Relaxed structures from a DFT study of iPrOH adsorbed on β-Si3N4(0001) with 6.0 NH2 and 6.0 NH per nm²

They can include metastable forms and reference structures, such as a clean host or a free molecule. Learned potentials proposed many of the starting structures, and made any amorphous part.

A slab (C3H53N69OSi45), relaxed in r2SCAN+rVV10 with the first 60 atoms held:
171
Lattice="13.1581 0 0 -6.5791 11.3953 0 0 0 30" pbc="T T F"
H 10.907 0.976 5
H 6.859 1.361 5
H 1.971 1.461 5
H 4.328 4.775 5
H 0.28 5.159 5
H 8.55 5.26 5
H -2.251 8.573 5
H 6.859 8.957 5
H 1.971 9.058 5
H 4.546 1.866 5.36
H -0.657 2.727 5.36
H 9.268 3.005 5.359
H -2.033 5.664 5.36
H 5.922 6.525 5.36
H 2.689 6.803 5.359
H 4.546 9.463 5.36
H -0.657 10.323 5.36
H -3.89 10.602 5.359
N 8.772 0 6.197
Si 10.487 0.212 6.197
Si 7.731 1.379 6.197
Si 1.52 2.207 6.197
N -0.203 2.392 6.197
N 4.609 2.426 6.197
N 8.752 2.779 6.197
N 2.193 3.798 6.197
Si 3.908 4.011 6.197
Si 1.152 5.177 6.197
Si 8.099 6.006 6.197
N -1.97 6.225 6.197
N 6.376 6.191 6.197
N 2.173 6.577 6.197
N -4.386 7.597 6.197
Si -2.672 7.809 6.197
Si 7.731 8.975 6.197
Si 1.52 9.804 6.197
N -0.203 9.989 6.197
N 4.609 10.023 6.197
N -4.406 10.375 6.197
N 4.386 0 7.649
N 10.985 1.02 7.649
N 1.97 1.372 7.649
N 6.782 1.406 7.649
Si 5.059 1.591 7.649
Si -1.152 2.42 7.649
Si 9.251 3.586 7.649
N -2.193 3.799 7.649
N 4.406 4.818 7.649
N 0.203 5.205 7.649
N 8.549 5.171 7.649
Si -1.52 5.389 7.649
Si 5.427 6.218 7.649
Si 2.672 7.384 7.649
N 4.386 7.597 7.649
N -2.173 8.617 7.649
N 1.97 8.969 7.649
N 6.782 9.003 7.649
Si 5.059 9.188 7.649
Si -1.152 10.017 7.649
Si -3.908 11.183 7.649
N 8.772 0.002 9.132
Si 10.494 0.2 9.103
Si 7.738 1.391 9.101
Si 1.506 2.208 9.101
N -0.218 2.39 9.094
N 4.617 2.412 9.096
N 8.76 2.792 9.094
N 2.194 3.798 9.13
Si 3.915 3.999 9.103
Si 1.16 5.189 9.102
Si 8.084 6.006 9.101
N -1.96 6.213 9.094
N 6.359 6.188 9.095
N 2.181 6.591 9.095
N 8.77 7.596 9.128
Si -2.667 7.797 9.102
Si 7.737 8.986 9.102
Si 1.507 9.805 9.104
N -0.219 9.991 9.097
N 4.616 10.009 9.096
N -4.401 10.389 9.094
Si 9.256 3.605 10.55
N 10.994 1 10.558
N 1.951 1.378 10.557
N 6.792 1.423 10.56
Si 5.07 1.584 10.556
Si -1.161 2.407 10.556
N -2.186 3.801 10.642
N 4.414 4.796 10.559
N 0.221 5.218 10.557
N 8.533 5.173 10.554
Si -1.498 5.388 10.555
Si 5.417 6.204 10.558
Si 2.667 7.402 10.558
N 4.386 7.594 10.649
N -2.175 8.6 10.555
N 1.955 8.977 10.56
N 6.793 9.015 10.556
Si 5.073 9.182 10.558
Si -1.168 10.003 10.555
Si -3.918 11.198 10.556
N -2.198 11.394 10.65
N -0.16 2.42 11.942
N 4.555 2.442 11.945
N 8.78 2.72 11.928
N 6.424 6.213 11.939
N -2.008 6.253 11.935
N 2.177 6.523 11.939
N -0.159 10.008 11.929
N 4.559 10.044 11.941
N -4.413 10.323 11.938
Si 10.477 0.223 12.021
Si 7.741 1.367 12.005
Si 1.534 2.209 12.02
Si 3.897 4.024 12.023
Si 1.146 5.163 12.022
Si 8.12 6.007 12.017
Si -2.678 7.822 12.021
Si 7.721 8.956 12.018
Si 1.533 9.803 12.029
N 8.771 0 12.179
N 2.193 3.797 12.185
N -4.386 7.596 12.175
H 4.101 1.812 12.607
H 9.544 2.664 12.601
H -0.497 3.101 12.621
H -2.413 5.622 12.626
H 2.928 6.489 12.628
H 6.086 6.892 12.621
H 4.142 9.416 12.628
H -3.65 10.27 12.614
H -0.574 10.511 12.705
N 10.912 1.123 13.432
N 2.103 1.375 13.425
H 6.064 2.167 13.389
N 4.343 4.917 13.431
N 0.146 5.093 13.43
N 8.688 5.174 13.421
N -2.279 8.709 13.44
N 6.723 8.881 13.426
N 2.076 8.98 13.447
N 6.775 1.442 13.465
H 8.393 4.217 13.548
H 1.755 8.027 13.547
H 1.782 0.426 13.561
H 11.891 1.332 13.563
H 5.32 5.136 13.564
H -0.51 5.848 13.572
H 6.052 9.621 13.57
H -1.336 8.942 13.715
H 7.384 1.667 14.247
H -2.842 8.48 14.245
H 10.495 0.772 14.284
H 2.051 1.909 14.281
H 3.905 4.613 14.288
H 0.643 4.875 14.282
H 8.634 5.701 14.281
H 7.209 8.648 14.281
H 1.877 9.503 14.292
H 6.163 0.085 14.506
H -2.675 10.891 14.944
O -0.624 10.755 15.143
H 4.717 1.773 15.423
C -1.9 11.024 15.715
C 4.594 1.055 16.237
H -1.999 8.991 16.425
H 3.623 1.238 16.704
C -2.117 10.004 16.814
H 5.376 1.233 16.981
H -3.114 10.1 17.247
H -1.378 10.145 17.607

A slab (C3H53N69OSi45), relaxed in r2SCAN+rVV10 with the first 60 atoms held:
171
Lattice="13.1581 0 0 -6.5791 11.3953 0 0 0 30" pbc="T T F"
H 10.907 0.976 5
H 6.859 1.361 5
H 1.971 1.461 5
H 4.328 4.775 5
H 0.28 5.159 5
H 8.55 5.26 5
H -2.251 8.573 5
H 6.859 8.957 5
H 1.971 9.058 5
H 4.546 1.866 5.36
H -0.657 2.727 5.36
H 9.268 3.005 5.359
H -2.033 5.664 5.36
H 5.922 6.525 5.36
H 2.689 6.803 5.359
H 4.546 9.463 5.36
H -0.657 10.323 5.36
H -3.89 10.602 5.359
N 8.772 0 6.197
Si 10.487 0.212 6.197
Si 7.731 1.379 6.197
Si 1.52 2.207 6.197
N -0.203 2.392 6.197
N 4.609 2.426 6.197
N 8.752 2.779 6.197
N 2.193 3.798 6.197
Si 3.908 4.011 6.197
Si 1.152 5.177 6.197
Si 8.099 6.006 6.197
N -1.97 6.225 6.197
N 6.376 6.191 6.197
N 2.173 6.577 6.197
N -4.386 7.597 6.197
Si -2.672 7.809 6.197
Si 7.731 8.975 6.197
Si 1.52 9.804 6.197
N -0.203 9.989 6.197
N 4.609 10.023 6.197
N -4.406 10.375 6.197
N 4.386 0 7.649
N 10.985 1.02 7.649
N 1.97 1.372 7.649
N 6.782 1.406 7.649
Si 5.059 1.591 7.649
Si -1.152 2.42 7.649
Si 9.251 3.586 7.649
N -2.193 3.799 7.649
N 4.406 4.818 7.649
N 0.203 5.205 7.649
N 8.549 5.171 7.649
Si -1.52 5.389 7.649
Si 5.427 6.218 7.649
Si 2.672 7.384 7.649
N 4.386 7.597 7.649
N -2.173 8.617 7.649
N 1.97 8.969 7.649
N 6.782 9.003 7.649
Si 5.059 9.188 7.649
Si -1.152 10.017 7.649
Si -3.908 11.183 7.649
Si 10.495 0.2 9.103
Si 7.741 1.387 9.1
Si 1.507 2.21 9.097
N -0.22 2.389 9.097
N 4.616 2.415 9.099
N 8.76 2.792 9.096
N 2.191 3.799 9.117
Si 3.91 4.003 9.102
Si 1.159 5.189 9.101
Si 8.084 6.006 9.103
N -1.964 6.21 9.095
N 6.36 6.19 9.096
N 2.18 6.592 9.095
N -4.387 7.596 9.131
Si -2.666 7.795 9.101
Si 7.737 8.986 9.102
Si 1.507 9.804 9.102
N -0.218 9.988 9.095
N 4.618 10.01 9.096
N -4.398 10.387 9.094
N 2.196 11.394 9.13
N 1.962 1.378 10.545
N 10.988 1.002 10.561
N 6.799 1.404 10.556
Si 5.079 1.584 10.551
Si -1.16 2.405 10.563
Si 9.25 3.604 10.556
N 4.398 4.81 10.553
N 0.216 5.216 10.552
N 8.533 5.175 10.557
Si -1.5 5.386 10.558
Si 5.414 6.204 10.558
Si 2.666 7.398 10.558
N -2.172 8.599 10.555
N 1.952 8.973 10.557
N 6.793 9.015 10.556
Si 5.074 9.183 10.558
Si -1.164 10.001 10.554
Si -3.912 11.198 10.554
N -2.189 3.797 10.655
N 4.386 7.597 10.652
N -2.191 11.393 10.653
N 4.595 2.477 11.924
N 8.75 2.729 11.938
N 6.418 6.202 11.943
N -2.01 6.256 11.938
N 2.164 6.529 11.941
N -0.158 10.01 11.939
N 4.562 10.05 11.941
N -4.405 10.318 11.934
Si 10.475 0.226 12.024
Si 7.731 1.363 12.014
Si 1.543 2.22 12.002
N -0.154 2.401 11.951
Si 3.899 4.036 12.026
Si 1.141 5.16 12.021
Si 8.115 6.003 12.023
Si -2.685 7.822 12.018
Si 7.721 8.957 12.019
Si 1.537 9.799 12.022
N 2.199 3.799 12.132
N 8.769 7.595 12.183
N 2.189 11.39 12.187
H 9.507 2.68 12.62
H -0.474 3.103 12.621
H -2.399 5.623 12.635
H 2.911 6.491 12.633
H 6.069 6.863 12.636
H 4.147 9.414 12.621
H -3.658 10.271 12.624
H -0.531 10.642 12.642
H 4.679 1.929 12.768
N 10.902 1.135 13.429
N 0.163 5.055 13.43
N 8.683 5.179 13.432
N -2.246 8.726 13.431
N 6.723 8.893 13.429
N 2.095 8.973 13.431
H 1.458 0.501 13.547
N 6.748 1.345 13.456
N 1.921 1.403 13.498
N 4.299 4.886 13.463
H 2.907 1.212 13.637
H 11.869 1.388 13.563
H 8.386 4.225 13.572
H -0.479 5.807 13.629
H 1.789 8.023 13.582
H -1.258 8.874 13.582
H 6.047 9.63 13.564
H 6.369 2.239 13.739
H 5.259 5.113 13.671
H 7.24 0.936 14.241
H 10.47 0.833 14.291
H 3.759 4.632 14.282
H 0.666 4.731 14.253
H 8.627 5.716 14.286
H -2.691 8.39 14.275
H 7.211 8.672 14.285
H 2.076 9.513 14.285
H 1.852 2.777 14.755
O 1.905 3.523 15.4
H -0.089 1.692 15.756
H -0.695 3.347 15.902
C -0.097 2.579 16.395
H 2.233 1.108 16.606
C 1.328 3.064 16.621
C 2.198 1.988 17.254
H -0.578 2.313 17.34
H 1.31 3.941 17.277
H 3.216 2.354 17.392
H 1.803 1.68 18.225

A slab (C3H53N69OSi45), relaxed in r2SCAN+rVV10 with the first 60 atoms held:
171
Lattice="13.1581 0 0 -6.5791 11.3953 0 0 0 30" pbc="T T F"
H 10.907 0.976 5
H 6.859 1.361 5
H 1.971 1.461 5
H 4.328 4.775 5
H 0.28 5.159 5
H 8.55 5.26 5
H -2.251 8.573 5
H 6.859 8.957 5
H 1.971 9.058 5
H 4.546 1.866 5.36
H -0.657 2.727 5.36
H 9.268 3.005 5.359
H -2.033 5.664 5.36
H 5.922 6.525 5.36
H 2.689 6.803 5.359
H 4.546 9.463 5.36
H -0.657 10.323 5.36
H -3.89 10.602 5.359
N 8.772 0 6.197
Si 10.487 0.212 6.197
Si 7.731 1.379 6.197
Si 1.52 2.207 6.197
N -0.203 2.392 6.197
N 4.609 2.426 6.197
N 8.752 2.779 6.197
N 2.193 3.798 6.197
Si 3.908 4.011 6.197
Si 1.152 5.177 6.197
Si 8.099 6.006 6.197
N -1.97 6.225 6.197
N 6.376 6.191 6.197
N 2.173 6.577 6.197
N -4.386 7.597 6.197
Si -2.672 7.809 6.197
Si 7.731 8.975 6.197
Si 1.52 9.804 6.197
N -0.203 9.989 6.197
N 4.609 10.023 6.197
N -4.406 10.375 6.197
N 4.386 0 7.649
N 10.985 1.02 7.649
N 1.97 1.372 7.649
N 6.782 1.406 7.649
Si 5.059 1.591 7.649
Si -1.152 2.42 7.649
Si 9.251 3.586 7.649
N -2.193 3.799 7.649
N 4.406 4.818 7.649
N 0.203 5.205 7.649
N 8.549 5.171 7.649
Si -1.52 5.389 7.649
Si 5.427 6.218 7.649
Si 2.672 7.384 7.649
N 4.386 7.597 7.649
N -2.173 8.617 7.649
N 1.97 8.969 7.649
N 6.782 9.003 7.649
Si 5.059 9.188 7.649
Si -1.152 10.017 7.649
Si -3.908 11.183 7.649
N 8.771 0.002 9.131
Si 10.494 0.2 9.103
Si 7.737 1.391 9.103
Si 1.506 2.208 9.101
N -0.218 2.392 9.094
N 4.616 2.411 9.095
N 8.759 2.792 9.094
N 2.194 3.798 9.131
Si 3.915 3.998 9.103
Si 1.161 5.189 9.101
Si 8.084 6.006 9.101
N -1.96 6.213 9.094
N 6.36 6.188 9.095
N 2.182 6.59 9.094
N 8.77 7.596 9.129
Si -2.667 7.798 9.102
Si 7.736 8.986 9.102
Si 1.508 9.805 9.104
N -0.218 9.991 9.096
N 4.616 10.009 9.096
N -4.401 10.389 9.094
N 10.994 1.001 10.557
N 1.948 1.377 10.557
N 6.791 1.426 10.563
Si 5.069 1.583 10.556
Si -1.163 2.408 10.555
Si 9.255 3.606 10.551
N -2.187 3.802 10.642
N 4.418 4.793 10.56
N 0.22 5.219 10.556
N 8.533 5.174 10.555
Si -1.498 5.389 10.555
Si 5.418 6.204 10.558
Si 2.668 7.401 10.556
N 4.387 7.593 10.648
N -2.174 8.602 10.555
N 1.956 8.976 10.558
N 6.793 9.016 10.557
Si 5.073 9.181 10.559
Si -1.167 10.004 10.553
Si -3.918 11.198 10.555
N -2.198 11.394 10.647
N -0.163 2.422 11.941
N 4.55 2.436 11.947
N 8.782 2.72 11.931
N 6.426 6.217 11.939
N -2.007 6.255 11.937
N 2.183 6.518 11.935
N -0.157 10.012 11.925
N 4.559 10.043 11.942
N -4.41 10.324 11.939
Si 10.478 0.222 12.02
Si 7.742 1.366 12.008
Si 1.53 2.209 12.019
Si 3.896 4.021 12.022
Si 1.147 5.162 12.02
Si 8.122 6.01 12.017
Si -2.675 7.825 12.023
Si 7.723 8.958 12.019
Si 1.537 9.8 12.029
N 8.772 0 12.172
N 2.192 3.795 12.184
N -4.383 7.599 12.179
H 4.074 1.806 12.596
H 9.551 2.659 12.598
H -0.501 3.102 12.621
H -2.413 5.624 12.627
H 2.936 6.48 12.621
H 6.088 6.897 12.619
H 4.135 9.418 12.629
H -3.648 10.274 12.615
H -0.582 10.498 12.706
N 10.909 1.121 13.433
N 2.096 1.375 13.423
H 6.014 2.102 13.367
N 4.345 4.917 13.427
N 0.148 5.095 13.429
N 8.69 5.176 13.42
N -2.269 8.715 13.444
N 6.724 8.883 13.427
N 2.082 8.975 13.441
N 6.786 1.445 13.478
H 8.4 4.216 13.539
H 1.779 8.011 13.503
H 1.789 0.422 13.556
H 11.889 1.328 13.566
H 5.322 5.136 13.556
H -0.505 5.853 13.569
H 6.046 9.618 13.566
H -1.317 8.925 13.711
H 7.385 1.789 14.224
H 10.493 0.758 14.281
H 2.043 1.906 14.281
H 3.912 4.611 14.287
H 0.649 4.883 14.281
H 8.625 5.698 14.283
H -2.814 8.453 14.253
H 7.209 8.656 14.283
H 1.79 9.471 14.278
H -0.082 11.366 14.488
O -0.127 10.557 15.058
H 4.478 0.994 15.273
H -2.794 10.771 15.256
C 4.355 0.083 15.862
C -0.873 10.881 16.227
H -1.565 8.861 16.465
H 6.269 0.223 16.823
H 3.781 0.328 16.76
C -1.006 9.607 17.036
H -0.022 9.195 17.262
H -1.532 9.793 17.973
